Relaxed surfaces of La14Ti12O45 (P1)

Miller indices refer to the conventional cell with roughly a = 9.5 Å, b = 9.6 Å, c = 11.0 Å, alpha = 89.9°, beta = 90.0°, gamma = 60.1°. A slab's termination, or an adsorbate's site, needn't be the most stable one. Unless it was free, the lattice is the bulk crystal's, which may come from another functional.

A (001) slab (14 La, 45 O and 12 Ti atoms), relaxed in r2SCAN with the first 17 atoms held:
71
Lattice="9.5705 0 0 4.7756 8.2956 0 0 0 25.0079" pbc="T T F"
Ti 9.526 5.575 11.35
Ti 4.741 2.687 11.368
Ti 4.808 8.259 11.394
O 5.801 1.278 12.293
O 10.447 3.953 12.284
O 5.579 6.644 12.255
La 7.995 2.779 12.5
O 5.748 3.971 12.517
La 3.2 5.53 12.5
O 10.555 6.734 12.505
O 0.746 1.274 12.605
O 3.298 2.753 12.639
O 8.133 5.3 12.725
O 12.897 8.055 12.707
Ti 6.316 0.008 13.642
Ti 1.612 2.716 13.616
Ti 6.424 5.576 13.628
O 2.033 1.105 7.963
La 4.796 2.738 8.016
O 6.887 3.888 7.961
O 11.589 6.624 8.016
La 4.778 8.224 8.023
O 4.774 0.385 8.108
O 7.598 1.124 8.144
La 9.507 5.523 8.071
O 7.506 6.696 8.121
O 9.594 3.16 8.231
O 2.806 3.874 8.181
O 4.769 5.875 8.18
Ti 3.147 0.02 8.883
Ti 7.938 2.764 8.91
Ti 12.696 5.513 8.928
La 6.347 0.018 10.026
O 3.718 1.647 10.128
O 6.214 2.559 10.072
La 11.138 2.751 10.066
O 11.021 5.238 10.149
La 6.319 5.533 10.054
O 6.165 8.077 10.079
O 8.991 6.966 10.234
O 13.204 7.097 10.25
O 8.41 4.311 10.295
O 8.835 1.528 10.469
O 4.114 4.341 10.471
O 7.376 1.332 14.61
O 9.486 3.124 14.616
O 4.674 5.816 14.562
O 2.486 4.091 14.705
O 4.857 0.358 14.776
O 7.25 6.758 14.825
La 9.563 0.022 14.917
O 2.022 1.403 14.947
O 6.806 4.118 14.887
O 11.611 6.879 14.893
La 4.764 2.802 14.957
La 9.541 5.56 14.959
Ti 3.16 0.056 16.116
Ti 7.949 2.784 16.062
Ti 12.743 5.555 16.085
O 9.139 1.598 16.788
O 4.39 4.38 16.799
O 9.115 7.132 16.848
O 6.401 2.274 16.883
O 8.426 4.331 16.914
O 13.244 7.112 16.881
La 11.149 8.263 16.947
O 3.617 1.605 16.952
La 11.14 2.781 16.963
O 11.209 5.113 16.971
La 6.404 5.567 16.952
O 6.419 7.895 16.996

A (110) slab (28 La, 90 O and 24 Ti atoms), relaxed in r2SCAN with the first 63 atoms held:
142
Lattice="9.5816 0 0 0.0069 11.0558 0 0 0 32.1782" pbc="T T F"
O 6.502 6.697 12.097
O 2.996 8.514 12.075
O 6.334 1.95 12.253
O 3.659 2.028 13.099
O 3.92 6.315 13.094
O 9.061 6.525 13.09
O 9.007 2.033 13.23
O 0.52 8.93 13.323
O 7.466 10.774 13.328
O 5.354 8.74 13.377
O 2.326 10.813 13.439
O 2.049 4.374 13.466
O 7.402 4.415 13.482
O 4.946 0.058 14.397
O 4.801 4.275 14.426
O 7.753 8.48 14.568
La 0.001 0.022 14.712
Ti 3.212 1.181 14.695
La 6.382 2.306 14.71
La 9.546 4.045 14.689
Ti 3.219 5.195 14.665
La 6.405 6.343 14.674
Ti 9.537 7.618 14.709
La 3.198 8.725 14.725
O 1.703 6.7 14.774
Ti 6.405 9.853 14.764
O 1.554 1.958 15.018
O 8.722 6.321 15.805
O 4.248 6.556 15.848
O 8.507 2.074 15.901
O 4.241 2.032 15.979
O 0.733 8.831 15.982
O 5.311 8.952 16.106
O 2.727 10.806 16.128
O 7.087 10.984 16.072
O 6.883 4.364 16.207
O 2.619 4.441 16.264
O 0.016 4.306 17.145
O 0.211 0.117 17.208
La 4.798 4.076 17.437
Ti 8.01 5.209 17.437
O 2.987 8.512 17.436
La 4.803 0.045 17.47
Ti 8.015 1.189 17.46
La 1.577 2.361 17.454
La 1.593 6.362 17.45
Ti 4.853 7.578 17.451
Ti 1.548 9.845 17.452
O 6.375 6.531 17.6
O 6.35 1.989 17.762
O 3.694 2.091 18.648
O 3.852 6.379 18.594
O 9.039 2.062 18.733
O 9.086 6.414 18.731
O 5.341 8.736 18.921
O 0.736 8.869 18.931
O 2.396 10.866 18.895
O 2.028 4.41 18.998
O 7.404 4.392 19.005
O 7.44 10.936 18.992
O 4.806 4.323 19.9
O 4.942 0.08 19.961
Ti 9.539 7.6 20.149
O 2.076 4.282 7.965
O 0.14 8.848 8.04
O 7.722 4.219 8.116
O 7.197 0.316 8.214
O 6.541 8.532 8.27
O 4.456 10.855 8.531
O 4.822 4.481 8.555
La 6.396 2.562 8.899
La 6.407 6.204 8.942
O 1.524 1.519 9.024
Ti 6.115 10.044 8.996
La 0.132 3.976 9.12
Ti 3.151 5.011 9.127
La 9.327 10.937 9.13
Ti 0.346 7.634 9.27
Ti 3.223 0.879 9.366
O 1.73 6.44 9.43
O 8.517 6.623 9.98
O 4.34 2 10.216
O 8.472 2.043 10.258
O 4.343 6.354 10.412
O 2.638 4.157 10.705
O 6.774 4.42 10.724
O 0.504 8.776 10.689
O 5.419 8.962 10.689
O 7.239 10.688 10.671
O 2.754 10.947 10.817
O 9.571 4.42 11.523
O 0.218 0.119 11.651
Ti 4.748 7.592 11.758
Ti 7.986 1.187 11.864
Ti 7.945 5.22 11.923
La 1.549 2.275 11.997
La 4.772 4.046 11.968
La 1.678 6.272 11.995
La 7.893 8.704 12.025
Ti 1.603 9.833 11.997
La 4.898 11.007 12.058
Ti 3.181 1.223 20.222
La 0.02 4.02 20.245
La 6.345 6.329 20.245
La 3.213 8.66 20.205
Ti 6.39 9.89 20.244
La 9.527 0.073 20.264
La 6.319 2.355 20.323
Ti 3.216 5.205 20.267
O 1.663 6.661 20.363
O 7.794 8.495 20.428
O 1.529 1.964 20.509
O 8.64 6.166 21.213
O 4.164 6.617 21.276
O 8.481 2.015 21.411
O 2.435 10.695 21.403
O 5.211 8.982 21.533
O 4.158 1.964 21.612
O 2.651 4.454 21.832
O 0.539 8.523 21.808
O 7.105 10.774 21.753
O 6.899 4.261 21.992
O 0.135 4.396 22.723
Ti 8.206 5.394 22.819
O 6.482 6.75 22.761
Ti 1.696 10.012 22.914
O 9.497 10.825 22.912
La 1.704 6.445 22.958
O 2.936 8.569 22.988
La 7.912 8.675 22.987
Ti 8.074 1.284 23.074
Ti 4.826 7.635 23.098
La 4.803 10.994 23.095
La 4.743 4.094 23.244
La 1.586 2.364 23.254
O 6.318 1.627 23.486
O 3.934 6.274 23.948
O 9.004 6.738 23.863
O 2.516 0.089 23.988
O 5.679 8.969 24.064
O 9.044 2.121 24.229
O 3.254 3.094 24.378

A (010) slab (28 La, 90 O and 24 Ti atoms), relaxed in r2SCAN with the first 67 atoms held:
142
Lattice="9.5705 0 0 -0.0101 11.0558 0 0 0 32.2873" pbc="T T F"
O 4.642 0.261 12.274
O 4.807 6.627 12.252
O 7.469 6.66 13.109
O 0.943 2.322 13.173
O 5.642 2.556 13.156
O 2.123 6.789 13.222
O 2.02 11.005 13.335
O 7.204 0.204 13.373
O 8.829 4.363 13.528
O 3.634 4.509 13.453
O 3.745 9.033 13.515
O 9.042 9.11 13.463
O 6.329 8.977 14.377
O 3.328 2.113 14.502
O 6.209 4.689 14.484
La 7.966 2.337 14.732
La 1.538 4.719 14.733
Ti 7.91 5.855 14.734
La 4.732 6.99 14.726
La 1.575 8.756 14.734
Ti 7.915 9.87 14.741
La 4.752 11.021 14.749
Ti 1.619 1.209 14.777
Ti 4.721 3.488 14.779
O 9.417 0.286 14.976
O 0.004 6.645 15.001
O 0.774 2.581 15.846
O 5.75 2.331 15.936
O 2.623 6.698 15.915
O 2.412 0.078 16.022
O 6.859 6.745 15.966
O 6.84 10.987 16.116
O 4.086 4.533 16.172
O 8.408 4.533 16.24
O 4.233 9.075 16.234
O 8.55 9.025 16.266
O 1.543 8.987 17.169
O 8.092 2.127 17.257
O 1.358 4.739 17.305
Ti 6.287 1.192 17.504
Ti 0.003 3.44 17.462
La 6.322 4.717 17.51
Ti 3.125 5.854 17.507
La 9.546 7.014 17.461
La 6.339 8.736 17.462
Ti 3.137 9.874 17.525
La 9.543 11.037 17.507
O 4.764 0.128 17.788
O 4.785 6.673 17.767
O 7.445 6.681 18.654
O 2.077 6.755 18.735
O 0.717 2.228 18.771
O 5.772 2.539 18.776
O 7.29 0.242 18.877
O 2.029 10.944 18.938
O 8.753 4.357 19.008
O 3.729 9.001 19.048
O 9.033 9.099 19.004
O 3.708 4.648 19.084
O 6.319 9.025 19.866
O 6.189 4.738 20.087
Ti 1.583 1.214 20.212
O 3.269 2.192 20.25
Ti 4.711 3.463 20.186
La 4.763 7.002 20.231
La 1.561 8.698 20.243
La 1.554 4.697 20.252
O 9.052 8.88 8.019
O 2.367 0.085 8.066
O 3.572 8.708 8.106
O 3.831 4.973 8.275
O 9.288 5.565 8.321
O 6.335 9.332 8.637
O 6.439 4.137 8.885
O 3.047 2.541 9.028
La 4.694 7.12 9.047
La 1.518 8.927 8.99
La 4.626 10.791 9.05
Ti 4.633 3.622 9.215
La 1.611 4.624 9.248
Ti 8.039 9.662 9.212
Ti 1.61 1.088 9.31
Ti 7.796 5.33 9.271
O 0.046 11.013 9.557
O 6.826 6.665 10.021
O 0.737 2.586 10.326
O 2.484 6.631 10.311
O 5.34 2.029 10.381
O 2.547 0.364 10.684
O 8.492 8.725 10.749
O 4.296 9.137 10.727
O 6.968 10.898 10.697
O 4.198 4.415 10.825
O 8.592 4.834 10.865
O 1.542 9.08 11.53
Ti 6.32 1.176 11.796
O 1.532 4.624 11.779
O 8.004 2.286 11.907
Ti 9.542 3.377 11.919
La 3.273 2.358 12.027
Ti 3.119 5.877 11.972
La 0.013 7.022 12.038
La 6.332 8.718 11.995
Ti 3.126 9.892 12.02
La 9.46 10.992 12.002
La 6.368 4.664 12.09
Ti 7.929 5.874 20.331
La 4.866 11.05 20.252
La 7.962 2.364 20.353
Ti 7.947 9.858 20.386
O 0.051 6.638 20.519
O 9.454 0.228 20.6
O 0.807 2.567 21.312
O 5.616 2.138 21.407
O 2.637 6.809 21.435
O 6.872 6.809 21.486
O 6.83 10.968 21.581
O 2.445 0.153 21.666
O 8.455 4.514 21.674
O 4.066 4.368 21.814
O 4.176 9.05 21.844
O 8.679 9.031 21.894
O 8.074 2.116 22.826
O 1.624 4.58 22.762
Ti 3.18 10.084 22.923
La 3.314 2.417 22.967
Ti 3.18 5.978 22.995
Ti 0.112 3.421 23.14
La 9.442 0.07 23.153
Ti 6.392 1.24 23.199
La 6.456 8.662 23.161
La 6.626 4.863 23.298
O 4.887 6.515 23.336
La 0.12 6.797 23.277
O 4.463 0.253 23.468
O 1.599 9.48 23.534
O 1.106 2.056 23.915
O 5.561 2.705 23.981
O 7.666 7.142 24.13
O 7.245 10.933 24.111
O 8.848 4.545 24.236
O 2.201 6.694 24.243
